Relaxed crystal structures

CeSiO4 (I41/amd), relaxed in r2SCAN0:
{"group": "I4_1/amd", "origin": 2, "cell": {"a": 6.932, "c": 6.18}, "sites": [["Ce", "4a", 0, 0.75, 0.125], ["Si", "4b", 0, 0.25, 0.375], ["O", "16h", 0, 0.0711, 0.2057]]}
